Relaxed surfaces of K4W3Mo3O20 (P21)

Miller indices refer to the conventional cell with roughly a = 12.8 Å, b = 7.6 Å, c = 9.0 Å, beta = 90.1°. A slab's termination, or an adsorbate's site, needn't be the most stable one. Unless it was free, the lattice is the bulk crystal's, which may come from another functional.

A (101) slab (16 K, 12 Mo, 80 O and 12 W atoms), relaxed in r2SCAN+rVV10+U:
120
Lattice="7.568 0 0 0 15.641 0 0 0 29.6359" pbc="T T F"
O 5.679 1.861 7.854
K 5.634 14.502 7.865
O 4.131 9.439 8.107
O 7.283 9.43 8.126
O 5.682 4.559 8.319
O 0.152 12.116 8.476
O 3.696 12.149 8.487
K 1.883 4.943 8.669
K 5.647 7.324 8.949
Mo 5.678 3.03 9.093
O 0.252 0.031 9.163
O 3.527 0.044 9.157
O 1.901 7.553 9.302
Mo 0.002 10.622 9.303
W 3.841 10.628 9.32
O 1.924 10.391 9.639
O 3.891 2.893 9.807
O 7.464 2.893 9.813
O 5.708 10.79 9.853
K 1.915 13.533 10.04
O 5.707 13.671 10.266
O 3.86 5.654 10.388
O 7.489 5.662 10.406
O 5.676 1.185 10.622
W 0.036 0.868 10.659
W 3.746 0.874 10.657
Mo 1.924 8.399 10.79
O 1.892 1.367 10.922
O 0.119 9.102 10.95
O 3.731 9.089 10.912
O 5.676 3.868 11.286
O 3.916 11.718 11.308
O 7.499 11.733 11.324
Mo 5.706 12.426 11.429
W 3.824 4.353 11.549
O 1.892 4.084 11.56
W 7.528 4.348 11.553
O 0.062 15.234 11.838
O 3.722 15.23 11.828
O 1.927 7.217 12.021
O 0.108 2.372 12.39
O 3.679 2.374 12.383
O 1.932 10.135 12.357
K 5.721 7.287 12.595
O 5.714 10.347 12.633
W 0.079 10.22 12.883
Mo 3.783 10.216 12.903
O 5.686 13.18 12.972
Mo 1.894 2.219 13.105
O 4.073 5.14 13.075
O 7.282 5.123 13.087
K 5.662 0.229 13.633
O 0.097 8.729 13.786
O 3.763 8.723 13.753
O 1.893 0.703 13.867
K 1.944 13.692 13.98
O 0.327 11.427 14.118
O 3.531 11.398 14.124
O 1.894 3.409 14.334
K 1.874 6.308 14.486
K 5.658 4.116 15.15
O 5.678 7.016 15.302
O 4.111 14.639 15.518
O 7.315 14.668 15.512
K 5.728 12.374 15.656
O 5.677 9.722 15.769
O 3.881 1.696 15.85
O 7.547 1.702 15.882
K 1.878 10.196 16.003
O 3.498 5.302 16.549
Mo 5.678 8.206 16.531
O 0.289 5.285 16.561
Mo 7.567 0.209 16.733
O 1.902 12.886 16.664
W 3.863 0.204 16.752
O 1.93 0.078 17.003
K 1.937 3.138 17.041
O 3.892 8.053 17.246
O 5.716 0.29 17.279
O 7.463 8.051 17.252
O 5.711 3.208 17.615
O 3.846 10.832 17.797
O 7.506 10.836 17.808
W 0.04 6.072 18.086
W 3.744 6.077 18.083
O 5.676 6.341 18.075
Mo 1.922 13.64 18.207
O 0.132 14.348 18.328
O 3.715 14.333 18.312
O 1.892 6.557 18.35
O 3.903 1.323 18.686
O 7.515 1.336 18.724
O 5.676 9.058 18.713
Mo 5.708 2.026 18.846
O 1.892 9.24 19.014
W 3.82 9.557 18.977
W 7.53 9.551 18.979
O 0.076 4.771 19.248
O 3.705 4.762 19.23
O 1.923 12.395 19.37
K 5.699 12.533 19.596
O 0.107 7.532 19.829
O 3.68 7.532 19.823
O 1.924 15.276 19.783
O 5.708 0.034 19.997
O 5.685 2.872 20.334
W 0.057 15.438 20.316
Mo 3.786 15.444 20.333
Mo 1.894 7.395 20.543
O 4.036 10.394 20.473
O 7.311 10.381 20.479
K 1.863 3.101 20.687
K 5.667 5.482 20.967
O 7.48 13.917 21.149
O 3.936 13.95 21.16
O 1.898 5.866 21.317
O 0.347 0.986 21.529
O 3.499 0.995 21.509
O 1.895 8.564 21.782
K 1.85 11.563 21.77

A (10-1) slab (16 K, 12 Mo, 80 O and 12 W atoms), relaxed in r2SCAN+rVV10+U:
120
Lattice="7.568 0 0 0 15.6174 0 0 0 29.6662" pbc="T T F"
O 1.899 0.756 7.868
K 1.977 3.748 7.859
O 0.302 8.823 8.114
O 3.467 8.825 8.111
O 1.924 13.672 8.34
O 3.891 6.113 8.483
O 7.443 6.111 8.482
K 5.727 13.388 8.701
K 1.876 10.936 8.896
Mo 1.922 15.206 9.111
O 4.077 2.566 9.172
O 7.337 2.557 9.176
W 0.02 7.627 9.318
W 3.749 7.632 9.317
O 5.671 10.715 9.318
O 5.669 7.863 9.64
O 0.135 15.323 9.83
O 3.71 15.349 9.803
O 1.885 7.464 9.854
K 5.661 4.705 10.011
O 1.884 4.575 10.263
O 0.108 12.568 10.432
O 3.745 12.595 10.414
O 1.924 1.424 10.63
W 3.852 1.733 10.674
Mo 7.562 1.753 10.664
Mo 5.671 9.856 10.794
O 5.709 1.248 10.943
O 3.864 9.146 10.934
O 7.475 9.141 10.941
O 0.095 6.525 11.318
O 3.676 6.529 11.321
O 1.93 14.365 11.301
Mo 1.887 5.814 11.43
W 0.08 13.893 11.573
Mo 3.782 13.87 11.571
O 5.712 14.152 11.576
O 3.863 3.025 11.841
O 7.546 3.013 11.828
O 5.667 11.027 12.031
O 7.492 0.238 12.42
O 3.918 0.251 12.393
O 5.667 8.102 12.363
O 1.883 7.897 12.641
K 1.872 10.963 12.628
W 3.817 8.028 12.9
W 7.518 8.023 12.897
O 1.883 5.053 12.965
Mo 5.703 0.391 13.114
O 0.322 13.118 13.111
O 3.528 13.102 13.082
K 1.919 2.336 13.651
O 3.842 9.533 13.772
O 7.492 9.518 13.787
O 5.702 1.911 13.875
K 5.646 4.56 14.021
O 4.06 6.839 14.146
O 7.273 6.821 14.131
O 5.679 14.815 14.342
K 5.722 11.898 14.507
K 1.938 14.139 15.159
O 1.895 11.223 15.324
O 0.276 3.581 15.521
O 3.489 3.598 15.535
K 1.862 5.86 15.645
O 1.918 8.509 15.792
O 0.058 0.887 15.894
O 3.708 0.902 15.879
K 5.703 8.084 16.015
Mo 1.919 10.028 16.552
O 4.106 12.919 16.555
O 7.312 12.935 16.584
O 5.667 5.367 16.701
W 0.033 2.392 16.766
W 3.734 2.397 16.769
O 5.667 2.523 17.025
K 5.656 15.075 17.038
O 3.708 10.182 17.246
O 1.883 2.318 17.303
O 0.134 10.169 17.273
O 1.883 15.01 17.635
O 0.079 7.395 17.825
O 3.762 7.407 17.838
O 1.928 11.885 18.09
W 3.864 12.145 18.093
Mo 7.566 12.168 18.095
Mo 5.671 4.606 18.237
O 3.879 3.894 18.349
O 7.46 3.891 18.345
O 5.714 11.673 18.365
O 0.08 1.274 18.732
O 3.691 1.279 18.725
O 1.925 9.172 18.723
Mo 1.887 0.564 18.872
W 0.068 8.687 18.992
Mo 3.778 8.667 19.002
O 5.708 8.995 19.037
O 3.892 13.47 19.234
O 7.529 13.442 19.253
O 5.668 5.845 19.403
K 1.877 5.715 19.655
O 5.669 2.956 19.812
O 3.919 10.714 19.836
O 7.494 10.688 19.864
O 1.885 2.557 20.026
W 3.804 2.793 20.348
W 7.533 2.788 20.349
O 1.887 15.322 20.348
O 0.293 7.854 20.495
O 3.553 7.863 20.49
Mo 5.706 10.832 20.555
K 5.66 15.102 20.77
K 1.943 12.649 20.966
O 0.107 4.307 21.183
O 3.659 4.309 21.184
O 5.708 12.365 21.326
O 4.086 1.597 21.553
O 7.251 1.595 21.555
K 5.761 6.672 21.807
O 5.683 9.664 21.799

A (100) slab (8 K, 6 Mo, 40 O and 6 W atoms), relaxed in r2SCAN+rVV10+U with the first 26 atoms held:
60
Lattice="7.568 0 0 0 9.0197 0 0 0 28.2546" pbc="T T F"
O 1.923 0.817 11.882
O 3.517 2.99 11.865
O 0.126 8.113 11.9
O 3.709 8.086 11.897
K 5.716 4.847 11.994
W 0.068 1.307 12.117
Mo 3.783 1.316 12.136
O 1.896 5.897 12.137
Mo 1.916 7.588 12.407
O 3.756 1.142 13.841
O 0.087 1.165 13.851
K 1.875 3.783 13.943
O 1.917 7.841 14.089
O 5.676 3.325 14.159
K 5.713 8.264 14.27
O 3.849 5.643 14.396
O 7.501 5.662 14.402
Mo 5.68 3.067 15.837
O 5.677 1.377 16.097
W 3.819 5.813 16.123
W 7.532 5.815 16.133
K 1.87 0.313 16.273
O 3.887 3.581 16.357
O 7.469 3.585 16.361
O 5.676 5.322 16.377
O 4.075 7.512 16.379
O 5.711 1.165 7.726
K 5.62 5.276 7.994
O 3.734 7.668 7.968
O 0.151 7.786 7.959
Mo 5.7 1.377 9.4
O 5.67 3.098 9.626
Mo 0.042 7.715 9.648
W 3.829 7.706 9.686
O 5.714 8.166 9.814
O 3.928 0.849 9.949
O 7.327 6.026 9.944
O 7.476 0.89 9.96
O 4.096 6 10.038
K 1.93 4.254 10.12
O 1.928 7.796 10.051
O 0.321 3.012 11.836
O 5.705 1.184 11.857
O 1.891 5.691 16.393
O 7.277 7.516 16.41
K 5.664 8.758 18.123
O 3.509 1.476 18.245
O 5.676 3.27 18.206
O 0.269 1.477 18.256
O 0.118 5.365 18.294
O 3.668 5.363 18.288
O 1.891 3.64 18.418
W 0.003 3.184 18.579
W 3.778 3.181 18.572
O 1.897 7.595 18.648
Mo 1.895 5.875 18.858
K 1.894 0.802 20.281
O 3.859 3.185 20.288
O 7.493 3.192 20.295
O 1.897 5.646 20.527

A (011) slab (16 K, 12 Mo, 80 O and 12 W atoms), relaxed in r2SCAN+rVV10+U with the first 52 atoms held:
120
Lattice="11.7741 0 0 -0.0157 12.7638 0 0 0 25.8548" pbc="T T F"
Mo 4.597 1.466 10.584
Mo 10.489 4.896 10.565
O 4.79 3.148 10.749
O 10.689 3.217 10.726
O 10.65 7.301 10.699
O 4.741 11.834 10.723
O 1.864 3.454 10.817
W 7.883 1.175 10.928
O 7.761 2.91 10.853
W 2.014 5.182 10.905
O 7.846 7.312 11.195
O 1.935 11.847 11.219
K 0.054 1.052 11.733
K 5.963 5.33 11.675
K 0.343 9.748 11.909
O 6.315 0.939 12.034
O 0.444 5.434 12.012
K 6.217 9.42 11.969
W 9.312 7.567 12.092
W 3.402 11.574 12.118
O 9.023 0.901 12.216
O 3.151 5.436 12.194
O 9.423 9.294 12.226
O 3.498 9.839 12.223
O 3.826 0.954 12.277
O 9.735 5.418 12.269
O 5.386 2.897 13.649
O 11.306 3.458 13.626
O 5.787 7.288 13.647
O 10.978 7.332 13.578
O 5.059 11.789 13.585
O 11.669 11.823 13.679
Mo 5.502 1.191 13.78
W 11.403 5.188 13.751
O 8.495 7.312 13.829
K 8.618 2.998 13.905
K 2.674 3.325 13.929
O 2.584 11.807 13.855
K 3.004 7.416 14.133
K 8.833 11.694 14.17
O 1.094 5.455 14.647
O 6.955 0.92 14.652
W 6.924 7.555 14.935
O 7.061 9.285 15.011
O 1.157 9.846 15.048
Mo 1.006 11.552 14.959
O 10.062 5.445 15.143
O 10.025 9.529 15.115
O 4.117 9.598 15.13
O 4.16 0.912 15.163
Mo 10.22 7.85 15.282
Mo 4.311 11.28 15.294
O 9.97 1.97 6.772
O 4.195 4.379 6.798
O 4.134 7.203 7.52
O 10.008 11.935 7.575
O 10.56 7.372 7.847
O 4.663 11.763 7.879
Mo 10.329 0.88 8.038
K 1.868 3.074 8.048
K 7.626 3.231 8.096
W 4.486 5.515 8.068
O 1.612 7.364 8.059
O 7.484 11.771 8.105
O 0.21 1.123 8.508
K 7.836 7.42 8.512
O 6.154 5.306 8.579
K 1.793 11.671 8.581
W 0.015 7.577 9.035
Mo 5.888 11.538 9.038
O 9.007 1.15 9.311
O 3.126 5.179 9.281
Mo 3.122 7.895 9.256
O 0.156 9.291 9.31
O 3.146 9.584 9.255
O 9.016 9.562 9.292
O 6.012 9.848 9.332
Mo 9.018 11.252 9.323
O 3.338 1.252 9.433
O 9.22 5.103 9.428
O 0.266 5.427 9.532
O 6.162 0.959 9.561
O 4.559 7.3 10.06
O 10.466 11.788 10.138
O 1.859 7.312 10.542
O 7.746 11.805 10.593
O 1.183 0.932 15.312
O 7.072 5.43 15.298
O 10.251 0.912 15.748
O 4.372 5.449 15.773
O 8.666 7.318 16.309
O 2.769 11.8 16.338
O 11.487 7.646 16.419
O 5.592 11.495 16.418
O 2.88 2.905 16.539
O 8.772 3.447 16.519
Mo 11.676 1.502 16.575
O 5.778 3.165 16.572
O 11.654 3.191 16.562
Mo 5.804 4.853 16.585
O 5.809 7.566 16.556
O 11.668 11.549 16.592
W 3.012 1.19 16.825
W 8.917 5.159 16.802
K 1.162 5.282 17.323
O 2.778 7.458 17.273
O 8.662 11.65 17.308
K 7.016 1.047 17.354
O 1.413 0.981 17.793
O 7.319 5.375 17.779
W 4.448 7.243 17.774
K 1.253 9.494 17.843
K 7.09 9.658 17.804
W 10.328 11.882 17.82
O 4.245 0.987 18.01
O 10.147 5.36 17.989
O 10.659 0.83 18.312
O 4.793 5.552 18.316
O 4.751 8.374 19.046
O 10.643 10.783 19.116

A (021) slab (32 K, 24 Mo, 160 O and 24 W atoms), relaxed in r2SCAN+rVV10+U with the first 116 atoms held:
240
Lattice="12.7639 0 0 0.0289 19.5625 0 0 0 31.2547" pbc="T T F"
O 3.219 2.034 12.233
O 9.859 6.921 12.204
W 11.599 16.889 12.229
O 0.978 16.448 12.259
K 3.017 11.387 12.393
O 7.33 11.522 12.356
O 5.461 17.113 12.378
O 0.967 6.72 12.455
K 11.712 11.093 12.579
K 9.747 0.311 12.936
K 1.052 0.649 12.857
O 5.434 0.189 13.007
O 11.8 4.986 12.965
O 7.31 14.162 12.984
O 5.462 9.638 13.146
O 9.545 9.677 13.129
O 2.919 14.55 13.106
O 11.812 14.87 13.139
O 2.914 4.792 13.221
O 1.208 9.448 13.229
Mo 7.866 9.443 13.232
Mo 1.213 14.402 13.198
W 1.18 4.656 13.258
O 7.317 4.605 13.522
O 0.94 12.756 13.6
W 7.57 2.939 13.943
Mo 1.474 7.896 13.903
O 7.603 7.885 13.883
O 9.305 12.539 13.908
W 7.575 12.695 13.877
O 5.421 2.484 13.988
O 9.297 2.791 14.037
O 3.156 7.66 14.002
O 11.843 7.705 13.989
O 0.905 3.186 14.15
O 11.832 17.155 14.13
O 5.431 12.347 14.173
K 3.351 17.056 14.178
K 7.441 16.676 14.273
K 5.337 6.263 14.538
K 9.427 5.929 14.742
O 7.343 10.614 14.681
O 11.823 0.213 14.759
O 3.459 0.585 14.819
O 0.946 5.826 14.779
W 5.189 0.453 14.909
O 7.333 0.907 14.869
O 3.467 10.434 14.934
O 0.936 15.275 14.917
O 9.622 15.315 14.894
W 5.194 10.264 14.973
O 5.175 15.073 14.971
Mo 11.304 15.079 14.992
O 11.859 10.238 15.295
O 5.483 18.351 15.33
Mo 4.912 13.516 15.627
O 11.571 13.511 15.628
O 0.964 8.131 15.749
W 11.584 8.571 15.719
O 3.233 13.279 15.722
O 7.316 13.319 15.706
O 9.874 18.166 15.693
Mo 11.579 18.335 15.652
O 7.316 3.205 15.845
O 9.849 8.45 15.79
K 3.002 3.069 15.883
O 5.447 8.795 15.867
O 0.981 17.965 15.944
K 11.698 2.775 16.068
K 1.066 11.895 16.346
K 9.762 11.556 16.426
O 7.296 5.845 16.474
O 5.448 11.434 16.496
O 11.815 16.231 16.454
O 5.447 1.32 16.636
O 9.531 1.36 16.619
O 2.905 6.233 16.596
O 11.797 6.553 16.628
O 1.193 1.131 16.719
Mo 7.852 1.126 16.721
Mo 1.199 6.085 16.687
W 1.194 15.901 16.747
O 2.929 16.037 16.711
O 7.332 15.85 17.011
O 0.926 4.438 17.089
O 9.291 4.221 17.397
W 7.561 4.377 17.366
W 7.584 14.184 17.432
Mo 1.489 19.141 17.392
O 7.618 19.13 17.372
O 5.435 13.73 17.477
O 9.312 14.036 17.527
O 3.171 18.906 17.492
O 11.857 18.95 17.479
O 11.818 8.837 17.619
O 0.919 14.431 17.639
O 5.416 4.03 17.662
K 3.337 8.739 17.667
K 7.426 8.359 17.763
K 5.352 17.509 18.027
O 7.329 2.297 18.17
O 11.838 11.458 18.248
K 9.442 17.174 18.232
O 3.473 11.83 18.309
O 0.96 17.071 18.269
O 3.452 2.117 18.424
O 0.921 6.957 18.406
O 9.607 6.998 18.384
W 5.203 11.698 18.398
O 7.348 12.152 18.358
W 5.179 1.946 18.463
O 5.161 6.755 18.46
Mo 11.289 6.762 18.482
O 11.845 1.921 18.784
O 5.468 10.033 18.82
O 11.556 5.194 19.118
O 11.837 16.412 7.369
O 12.151 13.511 8.482
O 1.926 4.171 8.637
O 9.928 15.038 8.69
Mo 11.601 15.356 8.66
O 7.362 0.242 8.949
O 2.371 12.688 8.936
K 3.262 19.459 8.883
O 1.016 15.238 9.01
O 11.93 3.587 9.432
K 11.498 0.303 9.535
O 7.356 3.046 9.46
O 9.489 18.111 9.478
O 1.272 1.608 9.578
O 8.546 11.099 9.614
W 0.871 13.145 9.63
Mo 0.922 3.302 9.71
O 1.219 17.917 9.745
O 7.461 16.359 9.83
Mo 7.808 18.058 9.833
O 5.552 18.155 9.767
O 5.57 10.07 9.957
O 6.428 12.737 10.14
W 7.544 1.547 10.28
O 3.203 16.129 10.442
O 11.835 16.101 10.45
Mo 1.519 16.36 10.41
W 7.081 11.17 10.485
O 0.309 11.723 10.452
O 9.258 1.364 10.556
O 11.814 5.871 10.644
O 5.47 1.13 10.712
K 3.057 6.042 10.685
K 7.418 5.4 10.91
K 5.401 14.971 10.943
K 8.991 14.523 11.012
O 5.431 7.177 11.189
O 1.125 14.136 11.239
O 9.579 4.106 11.346
O 11.803 8.63 11.288
O 3.464 9.029 11.269
O 1.141 4.082 11.38
Mo 11.267 4.073 11.391
W 5.18 8.883 11.395
O 7.302 9.229 11.426
O 5.093 3.853 11.454
W 5.145 18.58 11.48
O 3.405 18.753 11.494
O 7.529 18.806 11.452
O 11.764 2.445 11.784
O 11.87 18.569 11.848
Mo 11.558 7.118 12.019
Mo 4.906 2.29 12.144
O 7.261 2.15 12.218
O 9.863 16.754 12.265
O 9.755 9.865 18.97
Mo 4.833 5.2 19.095
Mo 11.467 10.005 19.07
O 3.16 4.989 19.187
O 7.415 5.052 19.24
K 3.17 14.378 19.248
O 0.967 19.322 19.236
O 9.854 0.11 19.317
W 11.599 0.263 19.272
O 7.325 14.422 19.308
O 5.443 0.527 19.43
O 0.921 9.788 19.439
K 11.632 14.184 19.501
K 0.965 3.648 19.658
K 9.73 3.098 19.855
O 11.791 7.942 19.924
O 7.373 17.13 19.86
O 5.253 3.15 20.03
O 2.895 7.796 20.124
O 5.489 12.508 20.126
O 3.133 17.48 20.065
O 11.64 17.518 20.063
Mo 7.817 12.381 20.213
O 9.504 12.654 20.198
Mo 1.418 17.326 20.161
W 1.174 7.582 20.334
O 1.108 15.653 20.501
O 0.738 12.238 20.759
O 5.31 15.526 20.844
O 9.396 15.535 20.81
W 7.649 15.674 20.802
O 5.486 5.386 20.895
W 7.682 5.943 20.896
O 11.442 10.566 20.947
O 7.62 10.829 20.93
O 7.286 7.636 20.971
Mo 1.369 10.617 21.045
O 11.88 0.367 21.106
O 9.392 5.899 21.095
O 0.985 6.047 21.093
O 3.057 10.696 21.123
K 7.678 19.296 21.232
K 5.213 9.306 21.402
O 7.368 2.384 21.497
K 3.558 0.089 21.569
O 7.248 13.587 21.613
W 6.07 3.526 21.707
O 0.926 8.8 21.746
O 3.513 13.434 21.722
O 0.962 18.196 21.686
K 9.52 8.879 21.756
Mo 11.59 18.008 21.794
W 5.209 13.191 22.048
O 9.998 18.433 22.292
O 7.259 4.908 22.415
W 11.696 11.594 22.492
O 7.291 16.163 22.504
Mo 5.023 16.262 22.47
O 11.512 13.343 22.582
O 5.388 17.964 22.563
K 1.285 14.46 22.789
O 3.347 16.234 22.827
O 11.94 16.672 22.846
O 4.998 2.9 22.892
O 5.328 11.709 22.906
O 0.584 11.063 23.003
O 5.408 14.532 23.36
K 9.764 15.205 23.413
O 10.536 10.895 23.566

A (120) slab (24 K, 18 Mo, 120 O and 18 W atoms), relaxed in r2SCAN+rVV10+U with the first 68 atoms held:
180
Lattice="9.0197 0 0 -0.0409 26.6259 0 0 0 26.4477" pbc="T T F"
K 3.803 0.2 11.33
O 3.296 20.094 11.255
O 7.862 0.329 11.412
O 3.336 6.749 11.384
O 3.325 13.715 11.408
O 7.837 7.308 11.452
K 8.264 13.811 11.475
O 7.794 20.578 11.56
O 5.988 9.27 11.785
Mo 3.067 15.323 11.889
K 0.334 2.435 11.988
O 5.703 2.543 12.043
Mo 7.663 8.935 11.963
O 0.893 9.185 11.96
O 1.377 15.574 11.96
O 5.322 15.842 12.039
W 7.652 22.247 12.035
O 0.845 22.438 12.152
O 2.97 24.368 12.314
O 5.95 22.436 12.355
O 8.066 24.343 12.507
O 3.657 4.331 12.573
O 3.275 17.63 12.569
K 8.645 17.75 12.581
Mo 1.296 24.551 12.646
O 7.601 4.598 12.653
Mo 5.912 4.847 12.73
O 8.113 10.976 12.701
W 1.307 11.2 12.706
O 3.008 10.867 12.873
O 1.121 26.194 13.105
K 0.715 6.34 13.207
O 5.654 6.458 13.203
O 1.165 12.858 13.218
O 5.662 13.43 13.227
O 1.117 19.83 13.246
K 5.176 19.982 13.248
O 5.664 0.073 13.352
O 7.513 15.409 13.58
W 5.815 15.08 13.749
Mo 1.37 21.443 13.724
W 5.833 1.738 13.814
O 3.585 15.317 13.753
O 3.062 21.707 13.781
O 3.602 1.942 13.945
K 4.132 8.521 13.857
O 7.802 8.655 13.886
O 8.141 21.944 13.88
O 7.533 1.91 14.132
O 1.466 3.853 14.101
O 5.394 3.836 14.296
W 3.164 4.037 14.422
O 0.817 10.448 14.419
O 1.157 23.738 14.411
O 5.897 10.701 14.465
O 5.377 17.096 14.491
W 3.146 17.339 14.492
K 4.826 23.866 14.459
Mo 7.588 10.953 14.561
O 1.446 17.021 14.665
O 3.317 5.705 14.883
K 3.783 12.438 14.958
O 7.841 12.566 15.04
O 3.315 18.987 15.012
O 3.305 25.952 15.036
O 7.817 19.545 15.08
K 8.244 26.049 15.103
O 7.814 6.19 15.188
O 3.532 2.49 7.013
O 7.708 9.067 7.224
O 6.378 23.599 7.516
O 0.463 24.001 7.629
O 8.229 21.649 7.864
K 8.138 1.359 8.025
O 8.551 11.997 7.974
O 2.655 12.322 8.2
O 1.367 3.386 8.316
Mo 7.82 23.241 8.306
Mo 3.094 3.366 8.39
W 7.816 10.292 8.422
O 1.439 0.189 8.497
O 5.354 3.656 8.494
O 0.974 10.14 8.602
O 5.774 17.01 8.626
O 6.163 10.679 8.798
K 0.272 16.572 8.755
W 1.225 25.145 8.928
O 3.285 5.249 8.971
Mo 1.166 12.296 8.982
O 3.857 18.674 9.013
O 7.658 18.841 8.987
O 2.832 24.508 9.032
O 5.638 20.649 9.089
O 8.028 25.319 9.111
K 8.681 5.387 9.339
O 0.805 13.948 9.318
Mo 5.959 18.971 9.291
O 5.708 1.156 9.591
O 1.198 7.524 9.602
K 5.083 7.817 9.556
O 5.796 14.293 9.665
K 0.688 20.518 9.744
W 5.86 2.844 10.009
O 7.603 3.101 9.973
O 3.508 2.846 10.139
Mo 1.439 9.131 10.112
O 8.17 9.565 10.143
W 5.822 15.955 10.132
O 3.131 9.424 10.18
O 7.705 23.019 10.224
O 3.669 16.321 10.349
K 4.271 22.681 10.328
O 1.498 18.188 10.398
O 7.504 16.186 10.602
W 3.209 18.437 10.692
O 1.2 11.562 10.75
K 4.797 11.664 10.846
O 0.819 24.959 10.754
O 5.364 4.845 10.879
W 3.179 5.11 10.86
O 5.826 25.083 10.906
Mo 7.514 25.348 10.945
O 5.571 18.411 10.968
O 1.485 4.749 11.104
O 5.971 21.544 15.35
Mo 3.021 0.929 15.495
O 1.334 1.183 15.509
O 1.081 7.853 15.468
K 0.284 14.623 15.619
Mo 7.642 21.163 15.599
O 0.841 21.45 15.578
O 5.367 1.353 15.707
O 5.731 14.726 15.707
W 7.736 7.85 15.752
O 2.988 10.097 15.853
K 8.782 3.578 16.115
O 6.027 8.099 16.053
O 8.169 9.957 16.1
O 3.193 3.256 16.232
Mo 1.331 10.35 16.335
O 3.638 16.691 16.302
O 7.647 16.902 16.258
Mo 5.954 17.167 16.332
O 7.953 23.502 16.304
W 1.315 23.437 16.432
O 3.056 23.178 16.503
K 5.193 5.812 16.747
O 1.296 11.998 16.788
K 0.617 18.549 16.817
O 5.694 18.767 16.847
O 1.172 25.13 16.833
Mo 1.448 7.301 17.144
O 5.256 12.352 17.131
K 4.141 20.89 17.116
O 3.53 0.965 17.331
O 1.172 5.609 17.304
O 8.396 7.597 17.436
W 5.776 1.093 17.524
O 7.396 1.69 17.453
O 3.138 7.478 17.483
W 5.661 14.012 17.483
O 7.784 21.064 17.454
K 4.825 9.745 17.686
O 1.642 15.605 17.709
O 1.254 9.294 17.809
O 5.491 16.149 17.837
O 5.856 26.033 17.898
W 3.293 16.012 18.045
O 0.774 22.653 17.961
Mo 7.583 22.987 18.041
W 3.36 3.007 18.141
O 5.862 22.847 18.172
O 7.174 13.939 18.265
O 4.057 14.326 18.53
K 3.532 24.919 18.47
O 3.827 4.608 18.577
O 4.997 2.208 18.84
O 1.902 2.691 18.967
O 3.206 17.274 19.204
O 7.997 23.987 19.34
